Relaxed surfaces of Th2PbC (P63/mmc)

Miller indices refer to the conventional cell with roughly a = 3.8 Å, c = 16.6 Å. A slab's termination, or an adsorbate's site, needn't be the most stable one. Unless it was free, the lattice is the bulk crystal's, which may come from another functional.

A (0001) slab (2 C, 2 Pb and 4 Th atoms), relaxed in r2SCAN with the first 3 atoms held:
8
Lattice="3.7597 0 0 -1.8799 3.256 0 0 0 29.628" pbc="T T F"
Pb 0 2.171 13.439
Th 1.88 1.085 16.189
C 0 0 17.628
Th 0 2.171 7.868
C 0 0 9.268
Th 1.88 1.085 10.702
Th 0 2.171 19.063
Pb 1.88 1.085 21.959

A (10-10) slab (8 C, 8 Pb and 16 Th atoms), relaxed in r2SCAN with the first 16 atoms held:
32
Lattice="3.7597 0 0 0 16.7588 0 0 0 29.7294" pbc="T T F"
Th 1.88 1.439 12.151
Th 1.88 6.941 12.151
Pb 1.88 12.569 12.151
C 0 0 13.237
C 0 8.379 13.237
Pb 1.88 4.19 14.322
Th 1.88 9.818 14.322
Th 1.88 15.32 14.322
Th 0 1.439 15.407
Th 0 6.941 15.407
Pb 0 12.569 15.407
C 1.88 0 16.493
C 1.88 8.379 16.493
Pb 0 4.19 17.578
Th 0 9.818 17.578
Th 0 15.32 17.578
Pb 1.88 4.19 8.414
Th 0 1.353 9.008
Th 0 7.027 9.008
C 1.88 0.069 9.981
C 1.88 8.31 9.981
Th 0 9.797 11.103
Th 0 15.341 11.103
Pb 0 4.19 11.185
Pb 1.88 12.569 18.545
Th 1.88 1.418 18.626
Th 1.88 6.961 18.626
C 0 8.449 19.748
C 0 16.689 19.748
Th 1.88 9.732 20.721
Th 1.88 15.406 20.721
Pb 0 12.569 21.315

A (10-11) slab (8 C, 8 Pb and 16 Th atoms), relaxed in r2SCAN with the first 13 atoms held:
32
Lattice="3.7597 0 0 1.8799 17.0722 0 0 0 29.4785" pbc="T T F"
C 3.76 6.984 12.346
Pb 1.88 2.664 12.612
Th 1.88 16.829 13.153
Th 1.88 8.189 13.686
C 3.76 15.209 13.944
Th 3.76 5.157 14.203
Th 1.88 13.59 14.735
Pb 3.76 10.682 15.276
C 1.88 6.363 15.542
Pb 3.76 2.043 15.809
Th 3.76 16.208 16.349
Th 3.76 7.568 16.882
C 1.88 14.588 17.14
Th 3.76 6.289 8.107
C 1.88 7.412 9.12
Pb 3.76 3.138 9.346
Th 1.88 0.341 10.011
Th 3.76 8.716 10.495
C 1.88 15.973 10.753
Th 1.88 5.68 11.07
Th 3.76 14.258 11.551
Pb 1.88 11.321 11.899
Th 1.88 4.573 17.489
Th 3.76 12.929 17.878
Pb 1.88 10.057 18.382
Pb 1.88 1.516 18.783
C 3.76 5.931 18.797
Th 1.88 15.559 19.455
Th 1.88 6.923 20.031
C 3.76 13.889 20.27
Th 1.88 12.46 20.999
Pb 3.76 9.58 21.127

A (20-21) slab (14 C, 14 Pb and 28 Th atoms), relaxed in r2SCAN with the first 25 atoms held:
56
Lattice="3.7597 0 0 1.8799 33.6754 0 0 0 29.1273" pbc="T T F"
Th 1.88 17.588 12.139
C 3.76 7.711 12.27
Th 3.76 31.509 12.401
Th 1.88 23.064 12.671
Pb 1.88 3.436 12.945
C 3.76 16.051 13.08
Pb 1.88 28.666 13.215
Th 1.88 9.038 13.49
Th 3.76 0.593 13.76
C 3.76 24.391 13.891
Th 1.88 14.514 14.021
Th 3.76 6.068 14.292
Pb 1.88 20.116 14.566
C 3.76 32.731 14.701
Pb 3.76 11.671 14.836
Th 1.88 25.718 15.11
Th 3.76 17.273 15.38
C 1.88 7.396 15.511
Th 1.88 31.194 15.642
Th 3.76 22.749 15.912
Pb 3.76 3.121 16.186
C 1.88 15.736 16.321
Pb 3.76 28.351 16.456
Th 3.76 8.723 16.73
Th 1.88 0.278 17
Th 3.76 6.585 8.143
Pb 1.88 20.697 8.619
C 1.88 7.836 9.007
Th 3.76 17.793 8.977
Th 3.76 23.487 9.527
C 1.88 16.444 9.84
Pb 3.76 3.569 9.861
Th 3.76 9.257 10.249
Th 1.88 0.796 10.582
C 1.88 24.621 10.646
Th 3.76 14.842 10.812
Th 1.88 6.307 11.128
Pb 3.76 20.432 11.337
Pb 1.88 11.967 11.415
C 1.88 33.115 11.458
Th 3.76 26.021 11.921
Th 3.76 14.152 17.213
C 1.88 24.237 17.15
Th 1.88 5.771 17.495
Pb 3.76 19.874 17.585
Pb 1.88 11.343 17.957
C 1.88 32.358 17.955
Th 3.76 25.288 18.298
Th 1.88 16.907 18.537
C 3.76 7.146 18.755
Th 3.76 31.011 18.824
Pb 1.88 28.096 19.143
C 3.76 15.323 19.512
Th 1.88 8.318 19.856
Th 1.88 13.957 20.358
Pb 3.76 11.082 20.713
